Relaxed structures from a DFT study of Sn on Hf's site next to interstitial H in HfO2 (P21/c)

They can include metastable forms, forms that only their symmetry keeps from distorting, and reference structures, such as a clean host or a free molecule. Many lattices were held, and may come from another functional. Learned potentials proposed many of the starting structures, and made any amorphous part.

A supercell with the defect (1 H, 47 Hf, 96 O and 1 Sn atoms, charge +1), relaxed in r2SCAN:
145
Lattice="-4.2489 10.3633 -5.2169 4.2489 10.3633 5.2169 11.0918 -5.1816 -5.2374" pbc="T T T"
Sn 7.694 5.289 -8.856
O 6.169 6.48 -7.979
O 6.651 3.825 -7.719
O 6.669 8.995 -7.741
O 8.488 11.229 -7.05
O 8.474 0.863 -7.033
O 8.476 6.049 -7.026
O 3.366 6.055 -7.032
Hf 5.095 10.137 -6.757
Hf 5.061 4.958 -6.738
Hf 7.305 2.363 -6.302
Hf 2.19 7.563 -6.317
Hf 7.293 7.552 -6.289
O 9.029 3.46 -6.053
O 9.033 -1.728 -6.05
O 3.901 3.456 -6.021
O -1.201 8.636 -6.033
O 3.913 8.641 -6.036
O 9.017 8.642 -6.032
O 10.883 -3.906 -5.379
O 5.732 1.252 -5.332
O 10.849 1.253 -5.349
O 0.617 6.449 -5.337
O 5.725 6.435 -5.345
O 10.845 6.438 -5.348
O 0.607 11.639 -5.326
O 5.731 11.615 -5.348
O 10.844 11.622 -5.35
O 6.219 3.92 -5.114
O 1.113 9.119 -5.117
O 6.224 9.103 -5.118
O 8.053 1.719 -4.42
O 2.934 6.905 -4.422
O 8.045 6.901 -4.413
O 2.923 12.094 -4.417
O 8.04 12.072 -4.436
O -2.253 12.195 -4.285
Hf 9.756 -2.386 -4.163
Hf 4.652 2.801 -4.132
Hf 9.77 2.809 -4.149
Hf -0.46 7.99 -4.144
Hf 4.651 7.987 -4.138
Hf 9.766 7.991 -4.143
Hf -0.306 13.217 -4.133
Hf 4.657 13.17 -4.142
Hf 9.741 13.152 -4.146
H -2.646 12.93 -3.769
Hf 6.874 0.209 -3.708
Hf 11.986 0.227 -3.719
Hf 1.758 5.408 -3.709
Hf 6.868 5.39 -3.702
Hf 11.987 5.397 -3.713
Hf 1.765 10.573 -3.696
Hf 6.863 10.575 -3.704
Hf 11.978 10.582 -3.716
Hf 6.867 15.756 -3.71
O -1.602 9.551 -3.45
O 8.599 -0.875 -3.435
O 3.469 4.306 -3.414
O 8.591 4.311 -3.432
O 3.475 9.492 -3.422
O 8.586 9.492 -3.426
O 3.49 14.69 -3.43
O 8.582 14.661 -3.417
O 5.307 1.329 -2.722
O 10.422 1.325 -2.742
O 0.187 6.519 -2.726
O 5.298 6.512 -2.732
O 10.416 6.515 -2.736
O 0.199 11.721 -2.721
O 5.296 11.695 -2.732
O 10.409 11.695 -2.731
O 5.305 16.882 -2.732
O 5.795 -1.331 -2.51
O 5.788 3.843 -2.505
O 10.907 3.844 -2.518
O 0.674 3.854 -2.513
O 0.661 9.034 -2.504
O 5.788 9.028 -2.504
O 10.906 9.03 -2.519
O 0.702 14.23 -2.513
O 5.795 14.208 -2.508
O 7.625 0.859 -1.814
O 2.498 6.049 -1.81
O 7.612 6.045 -1.806
O 12.731 6.054 -1.825
O 2.497 11.225 -1.801
O 7.614 11.238 -1.814
O 2.508 16.426 -1.802
O 2.486 0.871 -1.749
Hf 4.221 -0.213 -1.525
Hf -0.9 4.976 -1.528
Hf 4.216 4.969 -1.535
Hf 9.338 4.968 -1.537
Hf 4.221 10.146 -1.524
Hf 9.333 10.149 -1.537
Hf -0.877 10.156 -1.508
Hf -0.893 15.325 -1.52
Hf 4.232 15.334 -1.533
Hf 1.301 2.408 -1.155
Hf 6.462 2.368 -1.112
Hf 11.55 2.372 -1.109
Hf 1.325 7.557 -1.093
Hf 6.441 7.559 -1.099
Hf 11.547 7.556 -1.109
Hf 1.332 12.739 -1.083
Hf 6.432 12.734 -1.094
Hf 1.326 17.921 -1.086
O 3.058 3.446 -0.78
O 8.17 3.451 -0.827
O 13.28 3.453 -0.828
O 3.044 8.638 -0.811
O 8.159 8.648 -0.814
O 3.047 13.826 -0.824
O 4.873 6.442 -0.119
O 9.981 6.44 -0.125
O 4.867 11.621 -0.121
O 0.267 3.917 0.111
O 5.403 3.949 0.1
O 10.478 3.923 0.095
O 0.251 9.105 0.112
O 5.359 9.111 0.114
O 10.482 9.105 0.094
O 0.245 14.292 0.103
O 5.357 14.297 0.1
O 0.228 19.488 0.133
O 2.08 6.887 0.798
O 7.189 6.928 0.802
O 12.3 6.891 0.781
O 2.066 12.09 0.801
O 7.174 12.084 0.815
O 2.057 17.288 0.819
Hf 3.791 7.99 1.085
Hf 8.912 7.999 1.077
Hf 3.784 13.178 1.065
Hf 6.034 5.434 1.519
Hf 6.004 10.574 1.521
O 2.593 4.24 1.812
O 2.616 9.497 1.798
O 7.728 9.507 1.805
O 2.614 14.688 1.791
O 4.436 6.514 2.494
O 4.439 11.708 2.476
O 4.924 9.032 2.731
Hf 3.354 10.157 3.696
